Relaxed structures: I4/mmm Ca2ZnN2(001) on R-3 MgTiO3(10-14)

6 cells of Ca2ZnN2(001) on 2 of MgTiO3(10-14), with [1-10] along [1-210]; the film is strained by +0.1% and −1.8% in the plane and +0.4% along its normal. The learned potential PET-MAD placed the film on the substrate, for up to three pairs of terminations. DFT then relaxed up to 6 Å on each side of the interface, with the rest of the substrate held and the rest of the film rigid, and the same atoms of each slab alone.

The interface (48 Ca, 28 Mg, 48 N, 84 O, 28 Ti and 24 Zn atoms), relaxed in r2SCAN+rVV10:
260
Lattice="5.0446 0 0 0 14.8465 0 0 0 57.6" pbc="T T F"
O 1.511 0.132 7.062
O 1.511 7.556 7.062
O 4.233 1.174 7.711
O 0.624 4.9 7.736
O 4.233 8.598 7.711
O 0.624 12.323 7.736
Ti 0.158 6.671 8.038
Ti 0.158 14.094 8.038
Mg 0.089 2.909 8.18
Mg 0.089 10.332 8.18
Ti 2.603 0.723 8.359
Ti 2.603 8.147 8.359
Mg 2.415 4.56 8.623
Mg 2.415 11.983 8.623
O 1.931 2.525 8.734
O 3.389 6.304 8.676
O 1.931 9.949 8.734
O 3.389 13.728 8.676
O 1.003 7.198 9.56
O 1.003 14.621 9.56
O 4.057 3.638 9.703
O 4.057 11.061 9.703
O 3.237 0.958 10.436
O 3.237 8.381 10.436
O 1.683 4.57 10.506
O 1.683 11.993 10.506
Ti 2.542 2.631 10.745
Ti 2.542 10.054 10.745
Mg 2.542 6.423 10.752
Mg 2.542 13.847 10.752
Mg 0.012 0.454 11.197
Ti 0.001 4.191 11.2
Mg 0.012 7.877 11.197
Ti 0.001 11.615 11.2
O 0.852 2.289 11.463
O 4.348 5.884 11.523
O 0.852 9.712 11.463
O 4.348 13.307 11.523
O 3.515 3.225 12.235
O 3.515 10.649 12.235
O 1.538 7.025 12.417
O 1.538 14.448 12.417
O 4.203 0.549 13.165
O 0.697 4.377 13.152
O 4.203 7.972 13.165
O 0.697 11.8 13.152
Mg 0 2.377 13.467
Ti 0 6.082 13.476
Mg 0 9.8 13.467
Ti 0 13.505 13.476
Ti 2.522 0.181 13.897
Mg 2.522 3.886 13.906
Ti 2.522 7.605 13.897
Mg 2.522 11.309 13.906
O 1.826 1.886 14.221
O 3.364 5.715 14.208
O 1.826 9.309 14.221
O 3.364 13.138 14.208
O 0.984 6.661 14.956
O 0.984 14.084 14.956
O 4.061 3.03 15.125
O 4.061 10.453 15.125
O 3.219 0.382 15.86
O 1.681 3.977 15.873
O 3.219 7.805 15.86
O 1.681 11.4 15.873
Ti 2.522 2.087 16.184
Mg 2.522 5.805 16.175
Ti 2.522 9.51 16.184
Mg 2.522 13.228 16.175
Ti 0 3.61 16.605
Mg 0 7.314 16.614
Ti 0 11.033 16.605
Mg 0 14.738 16.614
O 0.842 1.719 16.916
O 4.348 5.314 16.929
O 0.842 9.143 16.916
O 4.348 12.737 16.929
O 3.506 2.666 17.664
O 3.506 10.089 17.664
O 1.538 6.458 17.833
O 1.538 13.881 17.833
O 0.697 3.81 18.568
O 4.203 7.405 18.581
O 0.697 11.233 18.568
O 4.203 14.828 18.581
Mg 0 1.81 18.883
Ti 0 5.515 18.892
Mg 0 9.233 18.883
Ti 0 12.938 18.892
Mg 2.522 3.319 19.322
Ti 2.522 7.038 19.313
Mg 2.522 10.742 19.322
Ti 2.522 14.461 19.313
O 1.826 1.319 19.637
O 3.364 5.147 19.624
O 1.826 8.742 19.637
O 3.364 12.571 19.624
O 0.983 6.089 20.352
O 0.982 13.501 20.385
O 4.045 2.445 20.524
O 4.058 9.931 20.607
O 1.676 3.397 21.301
O 3.206 7.253 21.267
O 3.235 14.637 21.299
O 1.657 10.829 21.404
Mg 2.52 5.229 21.508
Ti 2.511 1.474 21.566
Ti 2.53 8.966 21.659
Mg 2.514 12.66 21.665
Ti 5.029 3.033 21.98
Mg 5.013 6.738 21.957
Ti 5.003 10.445 22.116
Mg 0.005 14.107 22.068
O 0.829 1.124 22.301
O 4.312 4.725 22.291
O 0.821 8.566 22.335
O 4.338 12.163 22.52
O 3.516 2.06 23.057
O 1.507 5.857 23.106
O 3.501 9.457 23.158
O 1.537 13.423 23.311
O 0.6 3.203 23.965
O 4.174 6.784 23.979
Mg 0.042 1.223 24.207
Mg 0.077 8.522 24.191
Ti 4.974 4.965 24.251
O 4.134 14.298 24.287
O 0.563 10.547 24.354
Mg 2.434 2.865 24.464
Ti 4.875 12.332 24.523
Ti 2.407 6.339 24.584
Ti 2.319 14.033 24.842
O 1.839 0.973 25.106
O 3.38 4.531 25.051
O 1.846 7.996 25.085
Mg 2.294 10.044 25.323
O 3.277 11.978 25.279
O 0.998 5.493 25.61
O 0.945 13.08 25.784
Ca 4.718 4.629 27.509
Ca 2.052 7.105 27.541
N 2.241 9.706 27.451
Ca 4.904 14.43 27.516
Ca 2.24 2.052 27.559
Ca 4.766 9.682 27.61
Ca 2.291 12.166 27.582
N 4.8 2.106 27.733
N 4.659 7.244 27.903
N 2.403 14.532 27.856
N 2.247 4.6 27.978
N 4.79 12.004 28.089
Zn 2.259 9.655 29.366
Zn 4.755 2.128 29.577
Zn 4.679 7.136 29.706
Zn 2.352 14.507 29.675
Zn 2.239 4.597 29.762
Zn 4.766 12.039 29.853
N 2.234 9.576 31.199
N 4.761 2.143 31.42
N 4.745 7.098 31.534
N 2.246 14.508 31.495
N 2.228 4.625 31.581
Ca 2.237 2.148 31.691
Ca 4.755 4.619 31.706
Ca 2.22 7.086 31.681
Ca 4.758 9.567 31.657
Ca 2.24 12.049 31.713
N 4.763 12.039 31.654
Ca 4.777 14.521 31.712
Ca 4.758 2.146 33.898
Ca 2.236 4.62 33.898
Ca 4.758 7.095 33.898
Ca 2.236 9.569 33.898
Ca 4.758 12.044 33.898
Ca 2.236 14.518 33.898
N 2.236 2.146 34.118
N 4.759 4.62 34.118
N 2.236 7.095 34.118
N 4.759 9.569 34.118
N 2.236 12.043 34.118
N 4.759 14.518 34.118
Zn 2.236 2.145 35.946
Zn 4.758 4.62 35.946
Zn 2.236 7.094 35.946
Zn 4.758 9.569 35.946
Zn 2.236 12.043 35.946
Zn 4.758 14.517 35.946
N 2.236 2.146 37.773
N 4.759 4.621 37.773
N 2.236 7.095 37.773
N 4.759 9.57 37.773
N 2.236 12.044 37.773
N 4.759 14.518 37.773
Ca 4.758 2.146 37.992
Ca 2.236 4.621 37.992
Ca 4.758 7.095 37.992
Ca 2.236 9.57 37.992
Ca 4.758 12.044 37.992
Ca 2.236 14.518 37.992
Ca 2.236 2.146 40.189
Ca 4.758 4.62 40.189
Ca 2.236 7.095 40.189
Ca 4.758 9.569 40.189
Ca 2.236 12.044 40.189
Ca 4.758 14.518 40.189
N 4.759 2.146 40.409
N 2.236 4.62 40.409
N 4.759 7.095 40.409
N 2.236 9.569 40.409
N 4.759 12.043 40.409
N 2.236 14.518 40.409
Zn 4.758 2.145 42.237
Zn 2.236 4.62 42.237
Zn 4.758 7.094 42.237
Zn 2.236 9.569 42.237
Zn 4.758 12.043 42.237
Zn 2.236 14.517 42.237
N 4.759 2.146 44.065
N 2.236 4.621 44.065
N 4.759 7.095 44.065
N 2.236 9.57 44.065
N 4.759 12.044 44.065
N 2.236 14.518 44.065
Ca 2.236 2.146 44.283
Ca 4.758 4.621 44.283
Ca 2.236 7.095 44.283
Ca 4.758 9.57 44.283
Ca 2.236 12.044 44.283
Ca 4.758 14.518 44.283
Ca 4.759 2.145 46.458
Ca 2.236 4.62 46.458
Ca 4.759 7.094 46.458
Ca 2.236 9.569 46.458
Ca 4.759 12.043 46.458
Ca 2.236 14.517 46.458
N 2.238 2.144 46.667
N 4.76 4.618 46.667
N 2.238 7.093 46.667
N 4.76 9.567 46.667
N 2.238 12.041 46.667
N 4.76 14.516 46.667
Zn 2.239 2.149 48.486
Zn 4.761 4.623 48.486
Zn 2.239 7.098 48.486
Zn 4.761 9.572 48.486
Zn 2.239 12.047 48.486
Zn 4.761 14.521 48.486
N 2.239 2.152 50.313
N 4.762 4.626 50.313
N 2.239 7.1 50.313
N 4.762 9.575 50.313
N 2.239 12.049 50.313
N 4.762 14.524 50.313
Ca 4.763 2.152 50.565
Ca 2.241 4.626 50.565
Ca 4.763 7.101 50.565
Ca 2.241 9.575 50.565
Ca 4.763 12.049 50.565
Ca 2.241 14.524 50.565

The strained slab of I4/mmm Ca2ZnN2(001) alone (48 Ca, 48 N and 24 Zn atoms), relaxed in r2SCAN+rVV10:
120
Lattice="5.0446 0 0 0 14.8465 0 0 0 36" pbc="T T F"
Ca 2.233 2.133 6.542
Ca 4.756 4.607 6.542
Ca 2.233 7.082 6.542
Ca 4.756 9.556 6.542
Ca 2.234 12.03 6.542
Ca 4.756 14.505 6.542
N 4.756 2.133 6.763
N 2.233 4.608 6.763
N 4.756 7.082 6.763
N 2.233 9.556 6.763
N 4.755 12.031 6.763
N 2.233 14.505 6.763
Zn 4.754 2.13 8.588
Zn 2.232 4.604 8.588
Zn 4.754 7.079 8.588
Zn 2.232 9.553 8.589
Zn 4.754 12.028 8.588
Zn 2.232 14.502 8.588
N 4.753 2.127 10.41
N 2.231 4.601 10.409
N 4.753 7.076 10.409
N 2.231 9.55 10.41
N 4.753 12.024 10.409
N 2.231 14.499 10.409
Ca 2.231 2.127 10.63
Ca 4.753 4.601 10.63
Ca 2.231 7.076 10.63
Ca 4.753 9.55 10.631
Ca 2.231 12.025 10.63
Ca 4.753 14.499 10.63
Ca 4.753 2.127 12.808
Ca 2.23 4.601 12.808
Ca 4.753 7.075 12.808
Ca 2.23 9.55 12.808
Ca 4.753 12.024 12.808
Ca 2.23 14.499 12.808
N 2.231 2.126 13.028
N 4.753 4.601 13.028
N 2.231 7.075 13.028
N 4.753 9.55 13.028
N 2.231 12.024 13.028
N 4.753 14.498 13.028
Zn 2.23 2.126 14.856
Zn 4.752 4.601 14.856
Zn 2.23 7.075 14.856
Zn 4.752 9.549 14.856
Zn 2.23 12.024 14.856
Zn 4.752 14.498 14.856
N 2.231 2.127 16.683
N 4.753 4.601 16.683
N 2.231 7.076 16.683
N 4.753 9.55 16.683
N 2.231 12.025 16.683
N 4.753 14.499 16.683
Ca 4.753 2.127 16.902
Ca 2.23 4.601 16.902
Ca 4.753 7.076 16.902
Ca 2.23 9.55 16.902
Ca 4.753 12.025 16.902
Ca 2.23 14.499 16.902
Ca 2.23 2.127 19.099
Ca 4.753 4.601 19.099
Ca 2.23 7.075 19.099
Ca 4.753 9.55 19.099
Ca 2.23 12.024 19.099
Ca 4.753 14.499 19.099
N 4.753 2.126 19.319
N 2.231 4.601 19.319
N 4.753 7.075 19.319
N 2.231 9.55 19.319
N 4.753 12.024 19.319
N 2.231 14.498 19.319
Zn 4.752 2.126 21.147
Zn 2.23 4.601 21.147
Zn 4.752 7.075 21.147
Zn 2.23 9.549 21.147
Zn 4.752 12.024 21.147
Zn 2.23 14.498 21.147
N 4.753 2.127 22.975
N 2.231 4.601 22.975
N 4.753 7.076 22.975
N 2.231 9.55 22.975
N 4.753 12.025 22.975
N 2.231 14.499 22.975
Ca 2.23 2.127 23.193
Ca 4.753 4.601 23.193
Ca 2.23 7.076 23.193
Ca 4.753 9.55 23.193
Ca 2.23 12.025 23.193
Ca 4.753 14.499 23.193
Ca 4.753 2.126 25.368
Ca 2.231 4.601 25.368
Ca 4.753 7.075 25.368
Ca 2.231 9.549 25.368
Ca 4.753 12.024 25.368
Ca 2.231 14.498 25.368
N 2.232 2.124 25.577
N 4.755 4.599 25.577
N 2.232 7.073 25.577
N 4.755 9.548 25.577
N 2.232 12.022 25.577
N 4.755 14.496 25.577
Zn 2.233 2.13 27.396
Zn 4.755 4.604 27.396
Zn 2.233 7.078 27.396
Zn 4.755 9.553 27.396
Zn 2.233 12.027 27.396
Zn 4.755 14.502 27.396
N 2.233 2.132 29.223
N 4.756 4.607 29.223
N 2.233 7.081 29.223
N 4.756 9.556 29.223
N 2.233 12.03 29.223
N 4.756 14.504 29.223
Ca 4.758 2.132 29.475
Ca 2.235 4.607 29.475
Ca 4.758 7.081 29.475
Ca 2.235 9.556 29.475
Ca 4.758 12.03 29.475
Ca 2.235 14.505 29.475
